Relaxed structures: Fm-3m Th(111) on Pn-3m SiC2N4(111)

7 cells of Th(111) on 1 of SiC2N4(111), with [3-1-2] along [10-1]; the film is strained by −0.1% and −0.1% in the plane and +0.6% along its normal. The learned potential PET-MAD placed the film on the substrate, for up to three pairs of terminations. DFT then relaxed up to 6 Å on each side of the interface, with the rest of the substrate held and the rest of the film rigid, and the same atoms of each slab alone.

The strained slab of Fm-3m Th(111) alone (Th28), relaxed in r2SCAN+rVV10:
28
Lattice="9.3895 0 0 -4.6948 8.1316 0 0 0 21.6" pbc="T T F"
Th 8.095 1.058 6.563
Th 2.057 2.22 6.563
Th 5.412 3.38 6.563
Th -0.625 4.544 6.563
Th 2.73 5.704 6.565
Th -3.309 6.866 6.562
Th 0.046 8.028 6.563
Th 2.736 0.247 9.389
Th 6.09 1.408 9.389
Th 0.053 2.571 9.389
Th 3.407 3.732 9.39
Th -2.63 4.894 9.389
Th 0.724 6.056 9.39
Th 4.079 7.218 9.39
Th 0.727 0.63 12.218
Th 4.08 1.792 12.218
Th 7.434 2.954 12.218
Th 1.397 4.115 12.218
Th 4.751 5.277 12.218
Th -1.285 6.438 12.218
Th 2.068 7.6 12.218
Th 8.087 1.03 14.959
Th 2.051 2.192 14.959
Th 5.404 3.353 14.959
Th -0.632 4.515 14.959
Th 2.721 5.677 14.959
Th -3.315 6.838 14.959
Th 0.039 8 14.959
